Relaxed structures from a DFT study of an O vacancy near the interface of amorphous Al2O3 on amorphous InGaZnO4

They can include metastable forms and reference structures, such as a clean host or a free molecule. Learned potentials proposed many of the starting structures, and made any amorphous part.

A reaction's end (Al52Ga20HIn20O157Zn20, charge +1), relaxed in r2SCAN:
270
Lattice="11 0 0 0 11 0 0 0 25.6374" pbc="T T T"
O 7.599 9.507 0.243
O 0.308 9.919 0.218
Ga 8.275 3.784 0.334
In 2.554 3.95 0.517
O 5.685 7.154 0.624
Zn 6.985 0.291 0.707
Zn 3.577 0.545 0.706
Ga 5.682 5.277 1.118
O 8.937 5.359 1.107
In 3.57 7.501 1.11
O 1.4 7.73 1.136
In 9.447 9.108 1.069
O 5.87 3.23 1.186
In 10.941 6.15 1.202
O 3.83 5.374 1.345
O 3.094 2.208 1.649
O 9.074 2.68 1.609
Zn 10.976 2.892 1.649
O 3.36 9.796 1.58
O 0.409 0.97 1.741
Zn 1.48 9.659 1.844
O 0.921 4.469 2.189
O 5.823 0.293 2.34
O 9.658 7.552 2.543
O 8.807 10.616 2.466
Ga 5.806 2.119 2.591
O 6.388 5.557 2.887
Zn 8.442 5.826 2.985
Ga 10.382 0.307 3.108
O 4.309 7.694 3.101
Ga 2.849 2.028 3.447
Zn 8.858 2.879 3.521
O 0.412 9.73 3.497
In 4.286 9.875 3.486
O 1.062 6.715 3.698
O 7.173 2.079 3.83
O 4.6 2.682 3.903
Zn 4.988 4.696 4.009
Ga 1.337 4.871 3.984
Ga 10.749 7.983 3.986
O 2.907 0.348 4.129
In 7.394 10.922 4.15
O 9.355 4.554 4.266
Zn 2.881 7.116 4.292
In 6.04 7.325 4.321
O 1.631 3.003 4.365
O 10.108 1.47 4.5
O 6.042 9.389 4.451
O 3.202 5.187 4.582
O 7.94 6.893 5.011
Zn 1.616 10.192 5.043
O 2.97 8.834 5.136
Ga 5.708 2.415 5.524
O 6.175 4.221 5.547
O 8.783 10.063 5.494
Zn 0.119 2.949 5.667
O 10.666 8.121 5.784
O 0.842 4.905 5.902
O 6.58 0.884 5.95
In 8.284 4.983 5.979
O 5.053 6.819 6.136
In 2.782 4.049 6.401
In 9.774 0.546 6.517
O 4.128 2.327 6.595
In 8.678 8.241 6.617
O 0.834 10.747 6.732
Zn 0.285 6.527 6.752
O 9.708 2.634 7.033
In 3.873 8.288 6.953
Zn 2.724 0.925 7.116
O 1.483 2.524 7.182
O 4.136 10.392 7.324
Zn 5.646 5.385 7.38
O 9.403 6.295 7.401
O 1.744 7.669 7.615
In 6.342 10.818 7.682
O 7.421 4.431 7.807
O 7.024 8.806 7.797
Ga 0.806 9.281 7.887
O 3.99 4.51 8.047
O 8.423 0.408 8.165
In 8.071 2.552 8.518
O 6.06 1.873 8.643
Ga 4.396 2.708 8.556
O 10.104 9.026 8.597
In 0.233 3.049 8.8
Zn 8.525 5.514 9.037
O 3.313 1.166 9.125
O 4.183 8.315 9.064
Ga 3.859 10.21 9.233
O 5.921 6.106 9.272
O 1.937 9.753 9.345
O 10.927 1.109 9.52
Zn 2.238 7.591 9.585
O 9.431 3.811 9.651
In 6.297 8.141 9.655
O 5.679 10.387 9.833
O 1.688 3.885 10.008
In 9.334 10.944 10.029
Zn 1.623 0.511 10.098
Ga 9.979 7.892 10.113
O 8.305 7.067 10.227
Ga 4.676 5.274 10.321
O 4.54 3.405 10.384
O 0.475 6.91 10.38
Zn 6.084 1.282 10.556
O 8.036 1.527 10.59
O 3.186 6.392 10.767
Ga 2.88 2.986 11.181
O 9.75 9.355 11.286
In 1.211 5.312 11.597
O 2.173 1.381 11.686
In 9.181 2.868 11.708
O 3.389 9.349 11.807
O 5.423 5.915 12.011
Zn 7.512 6.272 11.955
Ga 4.219 7.494 11.966
O 5.895 8.469 11.964
O 5.211 1.213 12.246
O 10.954 3.673 12.262
O 8.105 4.534 12.399
Zn 5.018 10.315 12.353
O 2.834 4.202 12.535
O 10.098 1.057 12.71
Ga 0.916 1.269 13.001
Ga 9.796 8.916 13.079
O 8.303 7.729 13.22
Ga 2.288 9.114 13.293
Zn 4.355 4.867 13.407
O 0.549 8.262 13.401
O 3.25 7.364 13.506
Ga 5.928 2.026 13.69
O 0.649 5.586 13.664
O 7.783 2.181 13.772
Ga 6.691 8.429 13.757
O 1.505 10.742 13.868
O 5.867 3.83 14.036
Al 0.061 3.983 14.048
Al 7.748 4.055 14.057
O 6.249 10.177 14.073
O 0.948 2.475 14.347
Al 0.674 6.979 14.638
O 9.492 9.93 14.563
In 9.321 1.062 14.746
O 9.439 3.831 14.839
O 7.46 5.572 15.048
O 3.088 9.235 15.12
O 5.728 7.607 15.225
O 4.114 5.688 15.329
Al 3.64 7.507 15.313
O 5.325 1.443 15.386
O 10.223 7.237 15.586
Al 1.898 10.442 15.592
Al 6.194 10.927 15.668
O 3.059 3.373 15.821
Al 5.814 5.677 15.815
O 1.977 6.775 15.776
Al 8.67 6.479 16.016
Al 9.826 8.973 16.022
Al 1.391 2.494 16.088
O 0.661 4.244 16.107
Al 2.446 5.025 16.063
O 7.847 0.299 16.209
O 2.224 0.961 16.327
O 8.193 8.229 16.341
Al 4.595 2.759 16.405
O 0.451 9.678 16.377
O 10.504 1.861 16.477
Al 9.826 3.585 16.66
O 5.733 4.103 16.787
O 5.539 9.759 16.824
Al 6.516 8.204 16.902
O 8.083 2.846 17.212
O 8.939 5.168 17.206
O 3.957 7.654 17.297
O 6.63 6.389 17.375
Al 7.278 4.354 17.615
Al 7.952 1.193 17.722
O 2.515 5.179 17.84
Al 4.181 9.292 17.843
O 2.739 10.164 17.801
O 4.275 1.945 17.929
O 1.524 2.555 18.075
Al 0.97 9.59 18.087
Al 2.63 1.043 18.155
Al 2.675 6.858 18.265
O 10.312 3.511 18.513
O 1.344 7.945 18.538
O 6.502 0.63 18.583
Al 1.148 4.29 18.633
O 10.181 9.1 18.596
Al 10.879 1.788 18.681
O 6.776 8.528 18.688
O 9.301 0.82 18.795
O 0.848 0.193 18.873
O 0.128 5.741 18.938
Al 7.212 6.799 19.126
Al 9.458 5.043 19.234
O 7.449 4.749 19.34
Al 10.69 7.442 19.293
O 8.941 6.832 19.353
Al 5.101 1.566 19.468
Al 6.427 10.104 19.57
O 4.637 9.321 19.677
Al 9.476 10.298 19.681
O 3.353 0.908 19.907
O 3.389 6.728 19.899
O 1.888 4.212 20.337
O 5.918 6.42 20.308
O 0.438 1.904 20.483
O 5.945 2.825 20.485
O 7.94 10.091 20.489
Al 4.736 7.713 20.638
Al 0.971 0.181 20.747
O 5.613 0.321 20.827
Al 6.148 4.651 20.793
O 2.114 9.738 20.886
Al 3.786 10.508 20.948
O 9.741 4.712 20.973
Al 2.912 5.468 21.042
O 0.104 7.496 21.023
O 10.413 10.387 21.133
Al 1.293 3 21.494
O 4.366 4.649 21.692
Al 6.584 1.679 21.847
Al 0.037 5.791 21.823
Al 1.675 8.156 21.806
O 6.357 8.536 21.751
O 3.697 8.127 22.042
O 1.815 6.277 22.155
Al 7.681 9.684 22.174
O 8.235 2.379 22.28
O 7.126 4.929 22.328
Al 8.818 4.274 22.435
H 6.344 7.794 22.385
O 2.701 2.449 22.496
O 1.033 0.446 22.553
O 0.465 4.006 22.652
O 3.906 10.93 22.75
Al 4.128 3.383 22.928
Al 10.643 10.248 22.925
O 6.955 0.1 22.996
O 9.097 9.098 23.047
O 5.591 2.417 23.135
O 9.761 5.956 23.096
Al 2.502 0.851 23.317
O 0.807 8.853 23.297
Al 6.401 5.836 23.741
Al 4.253 7.723 23.676
Al 9.265 7.461 23.808
Al 5.346 10.799 23.791
Al 8.744 1.791 23.895
O 10.017 0.569 24.194
O 9.317 3.584 24.219
O 7.552 7.184 24.209
Al 0.109 3.962 24.344
O 5.351 9.095 24.298
O 4.05 3.517 24.691
O 2.869 7.898 24.745
O 2.181 0.553 24.979
Al 5.713 2.67 25.025
Al 1.082 8.356 25.021
O 6.634 4.63 25.086
O 5.207 0.827 25.236
O 7.509 1.98 25.177
O 0.985 5.179 25.234
O 10.277 7.662 25.249
O 0.6 2.596 25.35
Al 6.578 8.248 25.265
Al 0.471 0.76 25.515

A reaction's end (Al52Ga20HIn20O157Zn20, charge +1), relaxed in HSE06:
270
Lattice="11 0 0 0 11 0 0 0 25.6374" pbc="T T T"
O 0.264 9.891 0.201
Ga 8.307 3.713 0.305
O 7.577 9.46 0.268
O 5.601 7.122 0.45
In 2.551 3.929 0.481
Zn 6.927 0.243 0.682
Zn 3.556 0.535 0.682
Ga 5.652 5.271 1.075
O 8.927 5.314 1.051
In 10.92 6.108 1.142
In 3.528 7.488 1.101
O 1.365 7.695 1.094
In 9.427 9.07 1.067
O 5.85 3.231 1.168
O 3.803 5.373 1.287
O 3.066 2.208 1.63
O 9.095 2.661 1.612
Zn 0.001 2.856 1.623
O 3.338 9.777 1.562
O 0.394 0.926 1.709
Zn 1.458 9.661 1.806
O 0.902 4.464 2.174
O 5.777 0.292 2.3
O 9.662 7.503 2.51
O 8.805 10.562 2.475
Ga 5.804 2.107 2.569
O 6.362 5.591 2.828
Zn 8.421 5.785 2.927
Ga 10.373 0.28 3.085
O 4.315 7.69 3.059
Ga 2.848 2.021 3.433
Zn 8.861 2.847 3.525
O 0.407 9.705 3.472
In 4.269 9.874 3.453
O 1.097 6.712 3.682
O 7.173 2.031 3.791
O 4.602 2.664 3.879
Ga 10.762 7.95 3.94
Zn 5.008 4.678 3.989
Ga 1.36 4.869 3.957
O 2.889 0.334 4.087
In 7.39 10.91 4.145
O 9.291 4.551 4.246
O 1.634 3.003 4.35
Zn 2.908 7.104 4.285
In 6.018 7.339 4.31
O 6.031 9.393 4.384
O 10.122 1.448 4.475
O 3.219 5.17 4.561
O 7.893 6.902 5.008
Zn 1.61 10.168 5.026
O 2.987 8.83 5.112
Ga 5.687 2.405 5.517
O 6.183 4.199 5.511
O 8.756 10.074 5.505
Zn 0.134 2.965 5.679
O 10.628 8.104 5.727
O 6.563 0.878 5.934
O 0.861 4.92 5.873
In 8.253 5.006 5.955
O 5.039 6.843 6.123
In 2.785 4.047 6.383
In 9.778 0.546 6.488
O 4.123 2.327 6.586
In 8.662 8.233 6.575
Zn 0.285 6.549 6.725
O 0.829 10.741 6.718
In 3.863 8.311 6.94
O 9.722 2.609 7.017
Zn 2.725 0.95 7.134
O 1.483 2.549 7.193
O 4.144 10.406 7.298
Zn 5.635 5.414 7.396
O 9.397 6.31 7.366
O 1.734 7.715 7.61
In 6.371 10.824 7.67
O 7.425 4.448 7.779
O 7.057 8.818 7.802
Ga 0.824 9.326 7.931
O 3.995 4.504 7.997
O 8.441 0.428 8.143
In 8.084 2.563 8.493
O 6.083 1.896 8.647
Ga 4.417 2.73 8.561
O 10.135 9.068 8.651
In 0.247 3.03 8.831
Zn 8.554 5.521 9.011
O 4.198 8.342 9.03
O 3.335 1.183 9.128
Ga 3.889 10.238 9.193
O 5.917 6.126 9.285
O 1.978 9.787 9.359
O 10.973 1.098 9.551
O 9.426 3.79 9.62
Zn 2.264 7.621 9.585
In 6.297 8.153 9.647
O 5.705 10.391 9.779
O 1.687 3.915 10.004
In 9.372 10.924 9.976
Zn 1.669 0.519 10.175
O 8.333 7.064 10.226
Ga 9.99 7.915 10.156
O 4.529 3.449 10.371
Ga 4.708 5.307 10.385
O 0.499 6.948 10.4
Zn 6.138 1.242 10.553
O 8.089 1.49 10.587
O 3.223 6.446 10.774
Ga 2.877 3.034 11.18
O 9.751 9.383 11.317
In 1.237 5.361 11.596
O 2.178 1.444 11.74
In 9.17 2.846 11.717
O 3.382 9.379 11.874
O 5.447 5.947 12.04
Zn 7.543 6.274 11.973
Ga 4.228 7.535 11.999
O 5.893 8.499 11.96
O 5.272 1.225 12.247
O 10.926 3.739 12.172
O 8.122 4.522 12.412
Zn 4.995 10.342 12.434
O 2.857 4.277 12.501
O 10.148 1.153 12.824
Ga 0.97 1.312 13.11
Ga 9.794 8.925 13.113
O 8.296 7.749 13.217
Zn 4.357 4.907 13.448
O 0.547 8.272 13.441
Ga 2.281 9.125 13.353
O 3.266 7.364 13.531
Ga 5.948 2.048 13.705
O 0.635 5.595 13.678
O 7.8 2.203 13.818
Ga 6.689 8.437 13.771
Al 10.999 4.003 13.92
O 1.525 10.77 13.938
O 5.878 3.848 14.031
Al 7.761 4.07 14.079
O 6.25 10.186 14.086
O 1.016 2.64 14.353
O 9.482 9.927 14.599
Al 0.662 6.976 14.672
In 9.303 1.052 14.801
O 9.479 3.89 14.854
O 7.47 5.58 15.063
O 3.099 9.237 15.128
O 5.746 7.613 15.233
Al 3.65 7.514 15.34
O 5.322 1.452 15.382
O 4.136 5.704 15.362
O 10.209 7.232 15.616
Al 1.937 10.446 15.674
Al 6.189 10.934 15.681
Al 5.833 5.687 15.842
O 1.984 6.771 15.777
O 3.072 3.408 15.863
Al 1.389 2.541 16.116
Al 2.489 5.058 16.131
Al 8.653 6.48 16.068
Al 9.827 8.967 16.062
O 7.828 0.301 16.237
O 2.229 1.011 16.318
O 10.522 1.882 16.413
Al 4.599 2.76 16.42
O 0.704 4.27 16.401
O 8.194 8.232 16.384
O 0.458 9.667 16.388
Al 9.843 3.576 16.682
O 5.748 4.096 16.788
O 5.54 9.761 16.813
Al 6.509 8.214 16.936
O 8.078 2.804 17.233
O 8.926 5.139 17.222
O 3.969 7.685 17.3
O 6.642 6.389 17.381
Al 7.285 4.312 17.625
O 2.718 10.175 17.709
Al 7.916 1.155 17.778
Al 4.186 9.329 17.843
O 4.294 1.923 17.929
O 2.597 5.225 17.895
O 1.525 2.532 18.119
Al 0.971 9.576 18.095
Al 2.631 1.053 18.151
Al 2.742 6.894 18.335
O 10.287 3.482 18.535
Al 1.127 4.319 18.492
O 1.376 7.951 18.587
O 10.181 9.077 18.566
O 6.497 0.555 18.665
Al 10.894 1.79 18.731
O 6.724 8.492 18.727
O 9.332 0.809 18.767
O 0.853 0.173 18.886
O 0.108 5.745 18.88
Al 7.203 6.78 19.143
Al 9.459 5.036 19.21
O 7.443 4.731 19.34
O 8.933 6.819 19.344
Al 10.684 7.427 19.274
Al 5.112 1.521 19.465
O 4.553 9.367 19.637
Al 9.495 10.293 19.657
Al 6.389 9.983 19.775
O 3.342 0.894 19.893
O 3.472 6.76 19.944
O 1.877 4.247 20.305
O 5.958 6.398 20.372
O 0.438 1.881 20.511
O 5.936 2.827 20.471
O 7.997 10.166 20.5
Al 4.852 7.78 20.702
Al 0.973 0.163 20.755
Al 6.156 4.636 20.771
O 5.574 0.367 20.888
O 9.755 4.701 20.944
O 2.101 9.734 20.898
Al 3.769 10.498 20.935
Al 2.932 5.479 21.024
O 0.087 7.464 21.004
O 10.441 10.336 21.103
Al 1.308 3.024 21.443
O 6.187 8.793 21.478
O 4.372 4.647 21.726
Al 6.591 1.678 21.797
Al 0.044 5.767 21.794
Al 1.644 8.136 21.767
O 3.649 8.139 22.028
O 1.811 6.27 22.136
Al 7.594 9.624 22.122
O 8.239 2.364 22.236
O 7.167 4.867 22.306
Al 8.866 4.197 22.387
O 2.683 2.426 22.482
O 0.998 0.407 22.57
O 0.447 3.983 22.623
O 3.871 10.896 22.765
Al 4.124 3.339 22.898
Al 10.599 10.213 22.886
O 7.027 0.124 23.004
O 9.043 9.07 22.997
O 5.579 2.349 23.123
O 9.758 5.928 23.078
Al 2.466 0.829 23.307
O 0.75 8.806 23.277
H 5.097 6.517 23.543
Al 6.614 5.754 23.716
Al 9.276 7.457 23.744
Al 4.146 8.052 23.655
Al 5.378 10.895 23.71
Al 8.678 1.704 23.843
O 9.974 0.523 24.175
O 9.307 3.53 24.187
O 7.543 7.184 24.154
O 5.405 9.156 24.232
Al 0.095 3.912 24.31
O 4.057 3.51 24.66
O 2.842 8.001 24.76
O 2.154 0.525 24.969
Al 5.703 2.658 25.015
Al 1.022 8.36 25.006
O 6.63 4.608 25.061
O 5.2 0.821 25.219
O 7.496 1.974 25.17
O 0.978 5.121 25.209
O 10.233 7.646 25.226
Al 6.576 8.245 25.211
O 0.58 2.557 25.321
Al 0.434 0.728 25.475

A reaction's end (Al52Ga20HIn20O157Zn20, charge +1), relaxed in HSE06:
270
Lattice="11 0 0 0 11 0 0 0 25.6374" pbc="T T T"
O 0.307 9.924 0.174
Ga 8.286 3.795 0.305
O 7.634 9.51 0.255
In 2.571 3.971 0.501
O 5.686 7.206 0.629
Zn 6.945 0.273 0.668
Zn 3.575 0.571 0.696
Ga 5.681 5.307 1.089
O 8.97 5.356 1.083
In 3.564 7.529 1.112
O 1.405 7.739 1.104
In 9.469 9.108 1.062
O 5.824 3.229 1.168
In 10.952 6.151 1.167
O 3.832 5.41 1.298
O 3.055 2.231 1.64
O 9.079 2.708 1.59
Zn 10.983 2.906 1.588
O 3.358 9.812 1.57
O 0.388 0.973 1.696
Zn 1.476 9.689 1.801
O 0.923 4.483 2.174
O 5.808 0.305 2.309
O 9.682 7.551 2.518
O 8.828 10.591 2.481
Ga 5.819 2.122 2.573
O 6.379 5.581 2.86
Zn 8.442 5.824 2.947
Ga 10.39 0.316 3.084
O 4.301 7.715 3.09
Ga 2.855 2.042 3.441
Zn 8.864 2.876 3.507
O 0.428 9.742 3.471
In 4.28 9.893 3.466
O 1.088 6.728 3.685
O 7.184 2.058 3.802
O 4.612 2.676 3.886
Ga 10.774 7.99 3.949
Zn 5.004 4.689 3.994
Ga 1.363 4.884 3.964
O 2.905 0.357 4.103
In 7.396 10.924 4.129
O 9.312 4.564 4.258
Zn 2.897 7.124 4.297
In 6.023 7.348 4.299
O 1.647 3.023 4.364
O 6.041 9.405 4.397
O 10.133 1.477 4.476
O 3.22 5.19 4.574
O 7.904 6.913 4.996
Zn 1.619 10.197 5.032
O 2.978 8.848 5.132
Ga 5.696 2.417 5.518
O 6.178 4.214 5.528
O 8.76 10.086 5.496
Zn 0.132 2.984 5.673
O 10.638 8.131 5.739
O 6.57 0.889 5.933
O 0.862 4.934 5.882
In 8.253 5.017 5.952
O 5.056 6.859 6.125
In 2.786 4.059 6.389
In 9.778 0.559 6.477
O 4.13 2.34 6.592
In 8.659 8.247 6.563
Zn 0.282 6.561 6.724
O 0.829 10.757 6.725
In 3.871 8.319 6.94
O 9.731 2.616 7.026
Zn 2.73 0.961 7.131
O 1.488 2.557 7.191
O 4.152 10.416 7.3
Zn 5.639 5.415 7.382
O 9.393 6.328 7.363
O 1.733 7.718 7.615
In 6.372 10.833 7.665
O 7.432 4.45 7.778
O 7.063 8.831 7.805
Ga 0.824 9.331 7.921
O 3.998 4.516 8.01
O 8.444 0.434 8.134
In 8.085 2.566 8.486
O 6.085 1.899 8.649
Ga 4.42 2.735 8.558
O 10.139 9.079 8.659
In 0.248 3.035 8.821
Zn 8.553 5.529 9.004
O 4.198 8.348 9.032
O 3.334 1.191 9.13
Ga 3.889 10.247 9.191
O 5.923 6.133 9.276
O 1.978 9.794 9.354
O 10.964 1.118 9.58
O 9.427 3.796 9.617
Zn 2.262 7.628 9.581
In 6.297 8.159 9.641
O 5.702 10.396 9.787
O 1.688 3.918 9.997
In 9.371 10.918 9.962
Zn 1.665 0.524 10.169
O 8.335 7.063 10.227
Ga 9.99 7.916 10.153
O 4.532 3.449 10.372
Ga 4.703 5.308 10.357
O 0.501 6.955 10.409
Zn 6.137 1.249 10.556
O 8.088 1.483 10.583
O 3.22 6.443 10.765
Ga 2.876 3.031 11.17
O 9.747 9.382 11.318
In 1.242 5.365 11.592
O 2.181 1.441 11.74
In 9.184 2.848 11.683
O 3.373 9.368 11.876
O 5.444 5.941 12.025
Zn 7.538 6.256 11.959
Ga 4.222 7.528 11.992
O 5.886 8.495 11.953
O 5.263 1.222 12.25
O 10.933 3.742 12.157
O 8.114 4.499 12.399
Zn 4.993 10.337 12.417
O 2.848 4.268 12.499
O 10.145 1.169 12.824
Ga 0.968 1.315 13.103
Ga 9.784 8.906 13.105
O 8.289 7.729 13.212
Ga 2.267 9.111 13.345
Zn 4.355 4.905 13.422
O 0.537 8.256 13.45
O 3.259 7.345 13.525
Ga 5.929 2.044 13.713
O 0.638 5.582 13.691
O 7.777 2.189 13.839
Ga 6.68 8.423 13.757
Al 10.996 3.99 13.9
O 1.503 10.762 13.928
O 5.865 3.848 14.036
Al 7.761 4.05 14.066
O 6.249 10.174 14.077
O 1.029 2.644 14.351
O 9.474 9.909 14.59
Al 0.652 6.963 14.684
In 9.29 1.033 14.785
O 9.482 3.876 14.838
O 7.462 5.56 15.044
O 3.074 9.223 15.121
O 5.724 7.596 15.21
Al 3.647 7.503 15.328
O 5.313 1.431 15.391
O 4.12 5.682 15.362
O 10.199 7.214 15.635
Al 1.909 10.43 15.656
Al 6.193 10.916 15.673
Al 5.823 5.633 15.815
O 1.976 6.76 15.792
O 3.059 3.382 15.898
Al 1.372 2.513 16.118
Al 2.49 5.042 16.135
Al 8.636 6.454 16.062
Al 9.799 8.954 16.058
O 7.835 0.257 16.239
O 2.215 0.982 16.328
O 10.517 1.859 16.38
Al 4.582 2.719 16.439
O 0.698 4.247 16.442
O 8.167 8.208 16.37
O 0.442 9.646 16.388
Al 9.827 3.54 16.667
O 5.737 4.053 16.788
O 5.528 9.751 16.802
Al 6.476 8.19 16.909
O 8.078 2.756 17.208
O 8.905 5.092 17.195
O 6.613 6.361 17.349
O 3.958 7.693 17.28
Al 7.28 4.252 17.612
O 2.7 10.147 17.736
Al 7.928 1.115 17.776
Al 4.188 9.329 17.85
O 2.579 5.229 17.903
O 4.274 1.878 17.954
O 1.503 2.495 18.135
Al 0.952 9.554 18.091
Al 2.609 1.021 18.164
Al 2.732 6.908 18.308
O 10.263 3.448 18.537
Al 1.097 4.302 18.455
O 10.147 9.062 18.545
O 1.335 7.926 18.626
O 6.504 0.537 18.665
O 6.688 8.461 18.715
O 9.343 0.793 18.78
Al 10.89 1.777 18.78
O 0.834 0.136 18.921
O 0.075 5.706 18.911
Al 7.179 6.736 19.081
Al 9.416 4.978 19.217
O 8.894 6.769 19.247
Al 10.602 7.388 19.205
O 7.445 4.668 19.322
Al 5.121 1.509 19.478
O 4.548 9.363 19.645
Al 9.53 10.283 19.678
Al 6.413 9.972 19.783
O 3.263 0.866 19.932
O 3.535 6.781 19.885
O 1.852 4.242 20.269
O 5.992 6.351 20.334
O 5.921 2.81 20.486
O 8.028 10.19 20.516
O 0.436 1.871 20.551
Al 4.953 7.752 20.635
Al 1.034 0.161 20.773
Al 6.151 4.613 20.795
O 5.549 0.36 20.87
Al 2.928 5.478 20.895
O 2.132 9.649 20.948
Al 3.797 10.496 20.948
O 9.695 4.667 20.971
O 10.822 7.443 20.975
O 10.52 10.255 21.115
Al 1.334 3.034 21.446
O 6.228 8.803 21.407
O 4.313 4.649 21.672
Al 1.223 8.262 21.665
Al 6.557 1.663 21.848
Al 10.981 5.745 21.755
O 1.817 6.48 21.926
H 3.125 7.342 22.101
O 3.924 7.921 22.134
Al 7.59 9.632 22.136
O 8.206 2.371 22.263
O 7.101 4.898 22.346
Al 8.77 4.24 22.427
O 2.696 2.425 22.476
O 1.025 0.391 22.583
O 0.572 4.106 22.609
O 3.878 10.873 22.76
Al 4.112 3.386 22.911
Al 10.564 10.268 22.936
O 6.949 0.104 22.99
O 9.03 9.098 23.028
O 5.573 2.422 23.131
O 9.785 5.941 23.093
Al 2.498 0.835 23.313
O 0.67 8.812 23.282
Al 6.423 5.849 23.746
Al 9.283 7.463 23.782
Al 4.405 7.647 23.828
Al 5.346 10.785 23.761
Al 8.704 1.782 23.872
O 9.979 0.571 24.171
O 9.329 3.574 24.161
O 7.595 7.159 24.233
Al 0.116 3.989 24.288
O 5.435 9.09 24.279
O 4.037 3.518 24.673
O 2.895 7.915 24.717
O 2.179 0.573 24.976
Al 5.699 2.669 25.013
Al 1.081 8.352 24.999
O 6.659 4.645 25.108
O 5.202 0.816 25.208
O 7.498 2.001 25.165
O 1.002 5.172 25.217
O 10.282 7.661 25.24
O 0.575 2.604 25.288
Al 6.645 8.244 25.265
Al 0.463 0.773 25.478
